Relaxed structures: P63mc AlN(11-20) on R-3c Cr2O3(01-12)

1 cell of AlN(11-20) on 1 of Cr2O3(01-12), with [0001] along [2-1-10]; the film is strained by −0.1% and −0.6% in the plane and +0.3% along its normal. The learned potential PET-MAD placed the film on the substrate, for up to three pairs of terminations. DFT then relaxed up to 6 Å on each side of the interface, with the rest of the substrate held and the rest of the film rigid, and the same atoms of each slab alone.

The interface (24 Al, 20 Cr, 24 N and 30 O atoms), relaxed in r2SCAN+rVV10:
98
Lattice="4.943 0 0 0 5.364 0 0 0 50.4" pbc="T T F"
O 1.731 1.158 7.563
O 0.745 3.84 7.563
Cr 0.157 0.255 7.981
Cr 2.318 2.937 7.982
O 3.984 1.758 8.539
O 3.434 4.441 8.539
Cr 2.506 0.574 9.353
Cr 4.911 3.255 9.352
O 1.702 2.498 9.794
O 0.773 5.18 9.794
O 3.235 0.728 11.133
O 4.181 3.41 11.132
Cr 2.47 2.636 11.528
Cr 0.002 5.317 11.526
O 0.951 1.416 12.285
O 1.52 4.098 12.285
Cr 2.471 0.296 12.989
Cr 0 2.978 12.989
O 3.232 2.116 13.4
O 4.183 4.798 13.4
O 1.711 0.311 14.795
O 0.76 2.993 14.795
Cr 2.471 2.131 15.206
Cr 0 4.813 15.206
O 3.992 1.011 15.91
O 3.422 3.693 15.91
Cr 0 2.573 16.613
Cr 2.471 5.255 16.613
O 1.711 1.712 17.025
O 0.76 4.394 17.025
O 4.183 2.588 18.419
O 3.232 5.27 18.419
Cr 2.471 1.727 18.831
Cr 0 4.409 18.831
O 0.95 0.613 19.533
O 1.522 3.296 19.534
Cr 0.008 2.18 20.233
Cr 2.464 4.863 20.237
O 3.243 1.31 20.642
O 4.171 3.995 20.631
O 0.767 2.214 22.038
O 1.709 4.905 22.055
Cr 2.501 1.334 22.442
Cr 4.919 4.041 22.427
O 3.997 0.214 23.217
O 3.421 2.899 23.166
Cr 0.054 1.789 23.877
Cr 2.421 4.446 23.922
O 0.616 3.739 24.249
O 1.846 0.995 24.283
Al 2.033 1.929 25.846
N 2.757 3.705 25.79
N 0.139 1.887 25.908
Al 4.607 3.648 25.863
Al 2.111 4.587 27.327
N 2.657 1.008 27.353
Al 4.538 0.981 27.379
N 0.226 4.578 27.362
N 0.194 1.885 28.927
Al 2.084 1.896 28.915
N 2.674 3.689 28.899
Al 4.568 3.673 28.912
N 2.67 1.003 30.467
Al 4.562 0.997 30.474
N 0.199 4.57 30.466
Al 2.092 4.576 30.461
N 0.199 1.889 32.023
Al 2.091 1.895 32.023
N 2.67 3.686 32.024
Al 4.563 3.68 32.023
N 2.67 1.004 33.579
Al 4.563 0.998 33.579
N 0.199 4.572 33.579
Al 2.091 4.577 33.579
N 0.199 1.889 35.134
Al 2.091 1.895 35.135
N 2.67 3.686 35.135
Al 4.563 3.68 35.135
N 2.67 1.004 36.691
Al 4.563 0.998 36.69
N 0.199 4.572 36.69
Al 2.091 4.577 36.69
N 0.201 1.891 38.241
Al 2.091 1.897 38.24
N 2.673 3.684 38.241
Al 4.563 3.679 38.241
N 2.667 1.011 39.798
Al 4.562 0.995 39.779
N 0.197 4.565 39.799
Al 2.091 4.581 39.778
N 0.209 1.891 41.355
Al 2.099 1.907 41.392
N 2.68 3.685 41.355
Al 4.57 3.67 41.393
Al 4.471 0.84 42.714
Al 2 4.735 42.714
N 2.709 1.005 42.884
N 0.239 4.57 42.884

The strained slab of P63mc AlN(11-20) alone (24 Al and 24 N atoms), relaxed in r2SCAN+rVV10:
48
Lattice="4.943 0 0 0 5.364 0 0 0 30.24" pbc="T T F"
N 0.239 1.903 6.575
N 2.711 3.704 6.575
Al 2.005 2.065 6.746
Al 4.477 3.542 6.746
N 2.686 1.019 8.115
Al 4.577 1.004 8.073
N 0.215 4.588 8.115
Al 2.105 4.603 8.074
N 0.201 1.898 9.671
Al 2.096 1.914 9.687
N 2.673 3.709 9.671
Al 4.568 3.693 9.687
N 2.676 1.019 11.233
Al 4.568 1.015 11.228
N 0.204 4.588 11.233
Al 2.097 4.592 11.228
N 0.204 1.905 12.786
Al 2.096 1.911 12.787
N 2.675 3.702 12.787
Al 4.567 3.696 12.786
N 2.675 1.02 14.343
Al 4.567 1.014 14.342
N 0.204 4.587 14.342
Al 2.096 4.593 14.342
N 0.204 1.905 15.897
Al 2.096 1.911 15.898
N 2.675 3.702 15.898
Al 4.567 3.696 15.898
N 2.675 1.02 17.454
Al 4.567 1.014 17.453
N 0.204 4.587 17.453
Al 2.096 4.593 17.454
N 0.205 1.907 19.005
Al 2.096 1.913 19.003
N 2.677 3.7 19.005
Al 4.567 3.695 19.004
Al 4.566 1.011 20.542
Al 2.096 4.596 20.542
N 2.671 1.027 20.562
N 0.201 4.58 20.562
N 0.213 1.907 22.118
N 2.684 3.701 22.118
Al 2.104 1.923 22.155
Al 4.575 3.686 22.156
Al 4.476 0.856 23.477
Al 2.004 4.751 23.477
N 2.714 1.021 23.647
N 0.243 4.586 23.647
